Relaxed point defects in Ti5Mo3 (Pmm2)

Each is one defect in a periodic cell, named by the atoms that it adds and removes. Nearby atoms may have rearranged, and its site needn't be the most stable one. Unless it was free, the lattice is the bulk crystal's, which may come from another functional.

One interstitial O atom (Mo18OTi30), relaxed in r2SCAN with the lattice free:
49
Lattice="0 -6.3533 -6.5063 0 -6.3533 6.5063 -9.525 0 0" pbc="T T T"
Ti -6.339 -6.36 -6.462
Ti -3.18 -6.36 -6.462
Ti -9.522 -6.36 -6.253
Ti -6.342 -6.36 -3.503
Ti -3.177 -6.36 -3.503
Ti -9.522 -6.36 -3.372
Ti -7.899 -8.093 -1.806
Ti -4.759 -8.062 -1.831
Ti -1.62 -8.093 -1.806
Ti -4.759 -4.657 -1.831
Ti -7.899 -4.627 -1.806
Ti -1.62 -4.627 -1.806
Ti -9.522 -6.36 -0.114
Ti -9.522 -9.548 0.038
Ti -6.335 -9.548 -0.004
Ti -3.184 -9.548 -0.004
Ti -6.334 -6.36 -0.025
Ti -3.185 -6.36 -0.025
Ti -9.522 -3.172 0.038
Ti -6.335 -3.171 -0.004
Ti -3.184 -3.171 -0.004
Mo -4.759 -11.095 1.538
Mo -7.921 -7.976 1.485
Mo -4.759 -7.972 1.549
Mo -1.597 -7.976 1.485
Mo -7.921 -4.743 1.485
Mo -4.759 -4.748 1.549
Mo -1.597 -4.743 1.485
Mo -4.759 -1.625 1.538
Mo -7.918 -11.086 1.626
Mo -1.6 -11.086 1.626
Mo -7.918 -1.633 1.626
Mo -1.6 -1.633 1.626
Ti -9.522 -6.36 2.763
Ti -6.338 -6.36 2.949
Ti -3.18 -6.36 2.949
Mo -9.522 -9.511 3.092
Mo -6.353 -9.516 3.087
Mo -3.166 -9.516 3.087
Mo -9.522 -3.209 3.091
Mo -6.353 -3.204 3.087
Mo -3.166 -3.204 3.087
Ti -4.759 -8.056 4.685
Ti -8.043 -7.888 4.705
Ti -1.475 -7.888 4.705
Ti -8.043 -4.832 4.705
Ti -1.475 -4.832 4.705
Ti -4.759 -4.663 4.685
O -9.522 -6.36 4.767
